Relaxed structures: Fd-3m YNi2(110) on F-43m BeS(110)

1 cell of YNi2(110) on 2 of BeS(110), with [1-10] along [001]; the film is strained by −3.1% and −3.1% in the plane and +2.9% along its normal. The learned potential PET-MAD placed the film on the substrate, for up to three pairs of terminations. DFT then relaxed up to 6 Å on each side of the interface, with the rest of the substrate held and the rest of the film rigid, and the same atoms of each slab alone.

The interface (22 Be, 20 Ni, 22 S and 10 Y atoms), relaxed in r2SCAN+rVV10:
74
Lattice="0 4.8647 0 -6.8798 0 0 0 0 44.8" pbc="T T F"
S -5.162 3.59 7.177
S -1.722 3.59 7.177
Be -3.442 4.526 7.668
Be -0.002 4.526 7.668
Be -5.158 2.434 8.927
Be -1.718 2.434 8.927
S -6.878 1.22 8.985
S -3.438 1.22 8.985
S -5.159 3.641 10.683
S -1.72 3.641 10.683
Be -6.879 4.861 10.713
Be -3.439 4.861 10.713
S -3.44 1.216 12.406
S 0 1.216 12.406
Be -5.16 2.432 12.406
Be -1.72 2.432 12.406
Be -3.44 0 14.126
Be 0 0 14.126
S -5.16 3.648 14.126
S -1.72 3.648 14.126
S -3.44 1.216 15.846
S 0 1.216 15.846
Be -5.16 2.432 15.846
Be -1.72 2.432 15.846
Be -3.44 0 17.566
Be 0 0 17.566
S -5.16 3.648 17.566
S -1.72 3.648 17.566
S -3.44 1.216 19.286
S 0 1.216 19.286
Be -5.16 2.432 19.286
Be -1.72 2.432 19.286
Be -6.874 0.006 21.024
Be -3.449 0 21.003
S -5.163 3.648 21.006
S -1.718 3.653 20.978
Be -1.706 2.38 22.626
S -3.455 1.231 22.721
Be -5.18 2.437 22.72
S -6.871 1.199 22.778
S -1.7 3.631 24.286
Be -3.385 4.844 24.391
S -5.157 3.674 24.464
Be -0.029 0.044 24.618
Ni -5.622 2.318 26.103
Ni -1.889 4.805 26.112
Y -2.711 2.33 26.521
Y -4.736 4.75 27.11
Ni -0.288 1.095 27.339
Ni -0.337 3.534 27.441
Ni -2.172 4.799 28.505
Ni -5.478 2.304 28.577
Y -1.403 2.338 29.668
Ni -3.849 1.114 29.823
Ni -3.855 3.568 29.824
Y -6.401 4.758 29.83
Ni -5.557 2.338 31.103
Ni -2.115 4.772 31.091
Ni -0.385 1.125 32.38
Y -2.942 2.342 32.38
Ni -0.386 3.556 32.38
Y -4.713 4.774 32.38
Ni -5.531 2.341 33.65
Ni -2.12 4.774 33.652
Y -1.303 2.341 34.908
Y -6.35 4.773 34.91
Ni -3.825 1.126 35.008
Ni -3.827 3.557 35.007
Ni -5.425 2.341 36.3
Ni -2.226 4.773 36.295
Ni -0.386 1.125 37.235
Ni -0.385 3.556 37.235
Y -2.714 2.343 37.703
Y -4.937 4.775 37.702

The strained slab of Fd-3m YNi2(110) alone (20 Ni and 10 Y atoms), relaxed in r2SCAN+rVV10:
30
Lattice="0 4.8647 0 -6.8798 0 0 0 0 25.6" pbc="T T F"
Ni -5.654 2.328 7.004
Ni -2.11 4.761 7.004
Y -2.878 2.328 7.777
Y -4.885 4.76 7.783
Ni -0.442 1.112 8.236
Ni -0.443 3.544 8.236
Ni -5.555 2.328 9.358
Ni -2.211 4.761 9.358
Ni -3.883 1.112 10.611
Y -1.372 2.328 10.633
Ni -3.883 3.545 10.611
Y -6.395 4.761 10.634
Ni -5.589 2.329 11.911
Ni -2.177 4.761 11.912
Ni -0.442 1.112 13.213
Y -2.998 2.33 13.213
Ni -0.443 3.543 13.213
Y -4.77 4.762 13.213
Ni -5.588 2.329 14.483
Ni -2.178 4.762 14.485
Y -1.36 2.328 15.741
Y -6.407 4.76 15.743
Ni -3.882 1.113 15.84
Ni -3.884 3.545 15.84
Ni -5.482 2.329 17.132
Ni -2.283 4.76 17.128
Ni -0.443 1.112 18.068
Ni -0.442 3.543 18.068
Y -2.771 2.33 18.535
Y -4.994 4.762 18.534

The interface (22 Be, 20 Ni, 22 S and 10 Y atoms), relaxed in r2SCAN+rVV10:
74
Lattice="0 4.8647 0 -6.8798 0 0 0 0 44.8" pbc="T T F"
S -5.162 3.59 6.934
S -1.722 3.59 6.934
Be -3.442 4.526 7.426
Be -0.002 4.526 7.426
S -6.878 1.22 8.742
S -3.438 1.22 8.742
Be -5.158 2.434 8.685
Be -1.718 2.434 8.685
S -5.159 3.641 10.44
S -1.72 3.641 10.44
Be -6.879 4.861 10.471
Be -3.439 4.861 10.471
S -3.44 1.216 12.164
S 0 1.216 12.164
Be -5.16 2.432 12.164
Be -1.72 2.432 12.164
Be -3.44 0 13.884
Be 0 0 13.884
S -5.16 3.648 13.884
S -1.72 3.648 13.884
S -3.44 1.216 15.604
S 0 1.216 15.604
Be -5.16 2.432 15.604
Be -1.72 2.432 15.604
Be -3.44 0 17.324
Be 0 0 17.324
S -5.16 3.648 17.324
S -1.72 3.648 17.324
S -3.44 1.216 19.044
S 0 1.216 19.044
Be -5.16 2.432 19.044
Be -1.72 2.432 19.044
S -5.166 3.66 20.749
Be -3.42 4.84 20.722
Be 0.001 0.028 20.805
S -1.693 3.65 20.753
S -3.407 1.234 22.378
Be -5.152 2.376 22.396
Be -1.684 2.47 22.464
S -6.863 1.189 22.605
Be -3.61 0.11 24.066
S -5.017 3.413 24.167
S -1.752 3.775 24.23
Be -6.616 4.605 24.568
Ni -4.656 1.582 25.612
Y -1.617 1.511 25.757
Y -3.767 3.958 26.68
Ni -6.37 0.347 26.764
Ni -6.368 2.845 26.866
Ni -4.667 1.517 28.049
Ni -1.278 4.02 28.004
Y -0.612 1.582 29.05
Ni -3.031 0.336 29.301
Ni -3.031 2.794 29.303
Y -5.586 3.986 29.332
Ni -4.733 1.564 30.58
Ni -1.278 4.005 30.57
Ni -6.415 0.351 31.845
Y -2.092 1.568 31.845
Ni -6.416 2.782 31.845
Y -3.863 4 31.845
Ni -4.691 1.568 33.103
Ni -1.259 4.001 33.118
Ni -2.969 0.351 34.436
Y -0.462 1.567 34.41
Ni -2.97 2.784 34.435
Y -5.495 4 34.394
Ni -4.631 1.568 35.631
Ni -1.38 4 35.754
Ni -6.424 0.337 36.744
Ni -6.421 2.797 36.745
Y -1.869 1.569 37.273
Y -4.022 4.001 37.253
Ni -4.694 1.567 37.939

The strained slab of Fd-3m YNi2(110) alone (20 Ni and 10 Y atoms), relaxed in r2SCAN+rVV10:
30
Lattice="0 4.8647 0 -6.8798 0 0 0 0 25.6" pbc="T T F"
Ni -4.648 1.573 6.669
Y -1.809 1.573 7.21
Y -3.943 4.006 7.556
Ni -6.41 0.345 7.847
Ni -6.41 2.803 7.847
Ni -1.358 4.006 8.837
Ni -4.665 1.574 8.993
Ni -2.994 0.35 10.194
Y -0.519 1.574 10.17
Ni -2.994 2.797 10.194
Y -5.545 4.006 10.284
Ni -4.686 1.574 11.52
Ni -1.27 4.006 11.498
Ni -6.412 0.357 12.802
Y -2.089 1.575 12.802
Ni -6.413 2.789 12.802
Y -3.86 4.007 12.802
Ni -4.688 1.575 14.06
Ni -1.256 4.008 14.075
Ni -2.966 0.358 15.393
Y -0.459 1.574 15.367
Ni -2.966 2.791 15.392
Y -5.492 4.007 15.351
Ni -4.627 1.575 16.588
Ni -1.376 4.007 16.711
Ni -6.42 0.344 17.701
Ni -6.418 2.804 17.702
Y -1.866 1.576 18.23
Y -4.018 4.008 18.21
Ni -4.691 1.574 18.896

The interface (22 Be, 20 Ni, 22 S and 10 Y atoms), relaxed in r2SCAN+rVV10:
74
Lattice="0 4.8647 0 -6.8798 0 0 0 0 44.8" pbc="T T F"
S -5.162 3.59 7.054
S -1.722 3.59 7.054
Be -3.442 4.526 7.545
Be -0.002 4.526 7.545
Be -5.158 2.434 8.804
Be -1.718 2.434 8.804
S -6.878 1.22 8.862
S -3.438 1.22 8.862
S -5.159 3.641 10.56
S -1.72 3.641 10.56
Be -6.879 4.861 10.591
Be -3.439 4.861 10.591
S -3.44 1.216 12.284
S 0 1.216 12.284
Be -5.16 2.432 12.284
Be -1.72 2.432 12.284
Be -3.44 0 14.004
Be 0 0 14.004
S -5.16 3.648 14.004
S -1.72 3.648 14.004
S -3.44 1.216 15.724
S 0 1.216 15.724
Be -5.16 2.432 15.724
Be -1.72 2.432 15.724
Be -3.44 0 17.443
Be 0 0 17.443
S -5.16 3.648 17.443
S -1.72 3.648 17.443
S -3.44 1.216 19.163
S 0 1.216 19.163
Be -5.16 2.432 19.163
Be -1.72 2.432 19.163
Be 0 0.006 20.895
S -1.711 3.647 20.878
S -5.16 3.658 20.858
Be -3.431 4.859 20.875
Be -5.178 2.405 22.526
S -6.872 1.204 22.647
S -3.436 1.245 22.588
Be -1.695 2.433 22.587
S -5.146 3.593 24.207
Be -3.492 4.842 24.227
S -1.739 3.697 24.273
Be -6.696 0.041 24.44
Y -3.611 2.486 26.149
Ni -6.098 1.187 26.527
Ni -6.041 3.588 26.51
Y -1.627 0.055 26.662
Ni -4.251 0.061 27.675
Ni -0.79 2.462 27.866
Y -4.999 2.495 29.018
Ni -2.523 3.693 29.04
Y -6.787 0.033 29.125
Ni -2.532 1.269 29.05
Ni -4.227 0.05 30.35
Ni -0.821 2.473 30.379
Y -1.651 0.048 31.652
Ni -5.975 1.261 31.651
Y -3.422 2.48 31.651
Ni -5.974 3.695 31.651
Ni -4.254 0.047 32.915
Ni -0.815 2.48 32.916
Y -0.024 0.047 34.226
Ni -2.535 1.263 34.216
Y -5.047 2.479 34.226
Ni -2.534 3.695 34.218
Ni -4.174 0.048 35.457
Ni -0.896 2.479 35.458
Ni -5.974 1.262 36.566
Ni -5.976 3.696 36.565
Y -1.51 0.048 37.153
Y -3.558 2.479 37.151
Ni -4.335 0.045 37.793
Ni -0.732 2.478 37.797

The strained slab of Fd-3m YNi2(110) alone (20 Ni and 10 Y atoms), relaxed in r2SCAN+rVV10:
30
Lattice="0 4.8647 0 -6.8798 0 0 0 0 25.6" pbc="T T F"
Y -1.404 0.066 7.074
Y -3.604 2.498 7.072
Ni -5.943 1.281 7.505
Ni -5.944 3.713 7.505
Ni -4.123 0.065 8.446
Ni -0.883 2.497 8.447
Ni -2.503 1.281 9.738
Ni -2.503 3.713 9.738
Y -6.863 0.064 9.847
Y -5.023 2.497 9.846
Ni -4.199 0.065 11.095
Ni -0.807 2.497 11.096
Y -1.619 0.066 12.39
Ni -5.943 1.28 12.389
Y -3.39 2.498 12.389
Ni -5.942 3.713 12.389
Ni -4.223 0.065 13.653
Ni -0.783 2.498 13.654
Y -6.872 0.066 14.964
Ni -2.503 1.281 14.954
Y -5.015 2.498 14.964
Ni -2.503 3.714 14.955
Ni -4.142 0.066 16.195
Ni -0.864 2.498 16.196
Ni -5.942 1.281 17.304
Ni -5.944 3.714 17.303
Y -1.479 0.066 17.89
Y -3.526 2.497 17.889
Ni -4.303 0.063 18.531
Ni -0.7 2.497 18.534
